Relaxed structures: R-3m RbTbSe2(10-11) on I-42d CuGaSe2(110)

4 cells of RbTbSe2(10-11) on 3 of CuGaSe2(110), with [01-1-1] along [1-10]; the film is strained by +1.6% and −4.3% in the plane and +0.9% along its normal. The learned potential PET-MAD placed the film on the substrate, for up to three pairs of terminations. DFT then relaxed up to 6 Å on each side of the interface, with the rest of the substrate held and the rest of the film rigid, and the same atoms of each slab alone.

The interface (36 Cu, 36 Ga, 20 Rb, 112 Se and 20 Tb atoms), relaxed in r2SCAN+rVV10:
224
Lattice="4.6083 6.4309 0 -15.7654 6.4309 0 0 0 56" pbc="T T F"
Se -3.401 2.473 6.848
Se -12.375 8.904 6.848
Se -5.584 8.904 6.848
Se -7.937 5.7 7.19
Se -1.146 5.7 7.19
Se -10.12 12.131 7.19
Cu -8.285 3.41 7.793
Cu -1.493 3.41 7.793
Ga -12.689 6.819 7.768
Ga -5.898 6.819 7.768
Ga 0.893 6.818 7.768
Cu -10.468 9.84 7.793
Cu -4.291 3.028 8.99
Cu -13.265 9.459 8.99
Cu -6.474 9.459 8.99
Se 0.098 2.422 9.203
Se -11.276 5.522 9.198
Se -4.485 5.522 9.198
Se 2.306 5.522 9.198
Ga -9.042 6.434 9.187
Ga -2.25 6.434 9.187
Ga 4.541 6.434 9.187
Se -8.877 8.853 9.203
Se -2.086 8.853 9.203
Se -3.354 2.401 11.134
Cu -12.377 6.423 11.143
Cu -5.586 6.423 11.143
Cu 1.205 6.423 11.143
Se -12.328 8.832 11.134
Se -5.537 8.832 11.134
Ga -7.858 3.226 11.158
Ga -1.067 3.226 11.158
Se -7.863 5.647 11.178
Se -1.071 5.647 11.178
Ga -10.041 9.657 11.158
Se -10.045 12.078 11.178
Cu 0 0 13.137
Ga -4.487 3.215 13.137
Ga 2.304 3.215 13.137
Se -11.239 5.639 13.121
Se -4.448 5.639 13.121
Se 2.343 5.639 13.121
Cu -8.974 6.431 13.137
Cu -2.183 6.431 13.137
Ga -6.67 9.646 13.137
Se 0.021 2.399 13.152
Se -8.953 8.83 13.152
Se -2.161 8.83 13.152
Se -3.356 2.424 15.13
Cu -7.883 3.215 15.114
Cu -1.091 3.215 15.114
Se -7.861 5.615 15.099
Se -1.07 5.615 15.099
Ga -12.37 6.431 15.114
Ga -5.579 6.431 15.114
Ga 1.213 6.431 15.114
Se -12.331 8.855 15.13
Se -5.539 8.855 15.13
Cu -10.066 9.646 15.114
Se -10.044 12.045 15.099
Ga 0 0 17.092
Se 0.039 2.424 17.077
Cu -4.487 3.215 17.092
Cu 2.304 3.215 17.092
Se -11.257 5.615 17.108
Se -4.466 5.615 17.108
Se 2.326 5.615 17.108
Ga -8.974 6.431 17.092
Ga -2.183 6.431 17.092
Se -8.935 8.855 17.077
Se -2.144 8.855 17.077
Cu -6.67 9.646 17.092
Se -3.374 2.399 19.055
Ga -7.883 3.215 19.07
Ga -1.091 3.215 19.07
Se -7.843 5.639 19.085
Se -1.052 5.639 19.085
Cu -12.37 6.431 19.07
Cu -5.579 6.431 19.07
Cu 1.213 6.431 19.07
Se -12.348 8.83 19.055
Se -5.557 8.83 19.055
Ga -10.066 9.646 19.07
Se -10.026 12.07 19.085
Cu 0 0 21.048
Ga -4.487 3.215 21.048
Ga 2.304 3.215 21.048
Se -11.239 5.639 21.033
Se -4.448 5.639 21.033
Se 2.343 5.639 21.033
Cu -8.974 6.431 21.048
Cu -2.183 6.431 21.048
Ga -6.67 9.646 21.048
Se 0.021 2.399 21.063
Se -8.953 8.83 21.063
Se -2.161 8.83 21.063
Se -3.356 2.424 23.041
Cu -7.883 3.215 23.026
Cu -1.091 3.215 23.026
Se -7.861 5.615 23.011
Se -1.07 5.615 23.011
Ga -12.37 6.431 23.026
Ga -5.579 6.431 23.026
Ga 1.213 6.431 23.026
Se -12.331 8.855 23.041
Se -5.539 8.855 23.041
Cu -10.066 9.646 23.026
Se -10.044 12.045 23.011
Ga -0.038 0.053 24.946
Se 0.072 2.457 24.943
Cu -4.501 3.211 24.988
Se -11.221 5.608 24.995
Se -4.399 5.6 25.002
Se 2.326 5.614 25.05
Ga -8.926 6.435 25.01
Se -8.999 8.863 25.011
Se -2.136 8.854 24.954
Ga -2.102 6.433 25.052
Cu -13.421 9.639 25.064
Cu -6.688 9.605 25.142
Se -3.284 2.339 26.845
Ga -1.063 3.287 26.926
Se -10.09 12.032 26.919
Se -7.734 5.601 26.963
Se -0.944 5.688 27.049
Cu -12.362 6.262 27.047
Se -5.442 8.558 26.955
Ga -10.34 9.595 26.951
Ga -3.239 9.588 26.992
Se -12.56 8.74 27.137
Cu -5.314 6.068 27.204
Cu 1.397 6.365 27.19
Ga -7.094 10.105 27.759
Ga -4.668 3.652 28.241
Cu 4.032 6.653 28.224
Cu -9.342 6.674 28.302
Se -1.997 8.903 28.91
Se -8.998 8.955 28.862
Se -0.242 2.447 28.985
Se -11.227 5.55 29.028
Ga 2.02 3.31 29.146
Cu -1.89 6.457 29.191
Se -4.173 5.655 29.259
Se 2.261 5.671 29.332
Rb -14.222 5.843 30.583
Rb -6.365 7.761 30.617
Se -0.881 6.173 31.373
Se -13.553 9.129 31.484
Se -3.801 9.238 31.857
Se -11.099 6.022 32.012
Tb 1.626 5.541 32.443
Tb -1.241 8.653 32.7
Tb -8.616 5.301 32.934
Tb -11.136 8.596 32.88
Se -3.046 1.725 33.491
Se -11.362 11.409 33.494
Se -5.826 4.97 33.551
Se -8.443 8.152 33.59
Rb -2.514 4.887 34.017
Rb 0.264 1.703 34.162
Rb -5.224 8.023 34.503
Rb -8.084 11.274 34.493
Se 0.853 4.783 35.13
Se -1.93 7.951 35.312
Se -12.139 8.006 35.355
Se -9.358 4.741 35.481
Tb 0.769 7.482 36.182
Tb -12.245 10.75 36.198
Tb -6.6 4.258 36.254
Tb -9.401 7.499 36.294
Se -1.181 0.541 37.212
Se -3.971 3.756 37.212
Se -6.76 6.972 37.212
Se -9.549 10.187 37.212
Rb -0.663 3.656 38.051
Rb -13.639 6.871 38.051
Rb -3.452 6.871 38.051
Rb -6.242 10.086 38.051
Se -7.54 3.554 38.89
Se -10.33 6.77 38.89
Se -0.143 6.77 38.89
Se -13.119 9.985 38.89
Tb -4.848 3.019 39.872
Tb -7.638 6.234 39.872
Tb 2.549 6.234 39.872
Tb -10.427 9.449 39.872
Se -2.159 2.484 40.854
Se -4.948 5.699 40.854
Se -7.737 8.915 40.854
Se -10.527 12.13 40.854
Rb 1.149 2.383 41.692
Rb -11.827 5.599 41.692
Rb -1.64 5.599 41.692
Rb -4.43 8.814 41.692
Se -8.518 5.497 42.532
Se 1.669 5.497 42.532
Se -11.307 8.713 42.532
Se -1.12 8.713 42.532
Tb -3.072 1.756 43.503
Tb -5.872 4.957 43.512
Tb -8.65 8.187 43.503
Tb -11.45 11.388 43.512
Se -0.327 1.28 44.382
Se -3.141 4.505 44.398
Se -5.906 7.711 44.382
Se -8.719 10.936 44.398
Rb -10.016 4.434 45.426
Rb 0.171 4.433 45.426
Rb -12.762 7.581 45.496
Rb -2.575 7.581 45.496
Se -6.709 4.291 46.217
Se -9.469 7.556 46.174
Se 0.718 7.556 46.174
Se -12.287 10.722 46.217
Tb -1.13 0.673 46.944
Tb -6.709 7.104 46.944
Tb -3.855 3.89 46.996
Tb -9.434 10.321 46.996
Se -1.425 3.171 48.142
Se -7.003 9.602 48.142
Se -14.517 6.359 48.209
Se -4.33 6.359 48.209
Rb 1.744 3.08 49.164
Rb -3.835 9.51 49.164

The strained slab of R-3m RbTbSe2(10-11) alone (20 Rb, 40 Se and 20 Tb atoms), relaxed in r2SCAN+rVV10:
80
Lattice="4.6083 6.4309 0 -15.7654 6.4309 0 0 0 32" pbc="T T F"
Rb -14.225 6.182 6.71
Rb -4.03 6.185 6.702
Se 2.017 2.887 7.678
Se -11.064 6.079 7.739
Se -0.874 6.081 7.737
Se -3.559 9.319 7.676
Tb -8.629 5.371 8.899
Tb 1.559 5.371 8.9
Tb -11.361 8.584 8.944
Tb -1.172 8.586 8.944
Se -3.019 1.708 9.705
Se -5.777 4.973 9.658
Se -8.599 8.139 9.705
Se -11.355 11.403 9.658
Rb 0.262 1.681 10.386
Rb -5.317 8.114 10.377
Rb -2.477 4.829 10.458
Rb -8.055 11.257 10.459
Se -9.357 4.745 11.485
Se 0.829 4.746 11.485
Se -12.173 7.971 11.497
Se -1.986 7.972 11.496
Tb -6.625 4.294 12.38
Tb -9.423 7.497 12.385
Tb 0.763 7.498 12.385
Tb -12.203 10.725 12.381
Se -1.186 0.545 13.353
Se -3.975 3.76 13.353
Se -6.765 6.975 13.353
Se -9.554 10.191 13.353
Rb -0.668 3.659 14.191
Rb -13.644 6.875 14.191
Rb -3.457 6.875 14.191
Rb -6.246 10.09 14.191
Se -7.545 3.558 15.031
Se -10.334 6.773 15.031
Se -0.147 6.773 15.031
Se -13.124 9.989 15.031
Tb -4.853 3.022 16.012
Tb -7.643 6.238 16.012
Tb 2.544 6.238 16.012
Tb -10.432 9.453 16.012
Se -2.163 2.488 16.995
Se -4.953 5.703 16.995
Se -7.742 8.918 16.995
Se -10.531 12.134 16.995
Rb 1.144 2.387 17.833
Rb -11.832 5.603 17.833
Rb -1.645 5.602 17.833
Rb -4.434 8.818 17.833
Se -8.522 5.501 18.673
Se 1.665 5.501 18.673
Se -11.312 8.716 18.673
Se -1.125 8.716 18.673
Tb -3.077 1.76 19.643
Tb -8.655 8.191 19.643
Tb -5.876 4.961 19.653
Tb -11.455 11.392 19.653
Se -0.332 1.284 20.523
Se -3.146 4.508 20.539
Se -5.91 7.715 20.523
Se -8.724 10.939 20.539
Rb -10.021 4.437 21.567
Rb 0.166 4.437 21.567
Rb -12.766 7.585 21.637
Rb -2.579 7.585 21.637
Se -9.474 7.56 22.314
Se 0.713 7.56 22.314
Se -6.713 4.295 22.358
Se -12.292 10.726 22.358
Tb -1.135 0.677 23.085
Tb -3.86 3.894 23.137
Tb -6.713 7.108 23.085
Tb -9.439 10.325 23.137
Se -1.429 3.175 24.283
Se -14.522 6.363 24.349
Se -4.335 6.363 24.349
Se -7.008 9.606 24.283
Rb 1.739 3.083 25.305
Rb -3.839 9.514 25.305
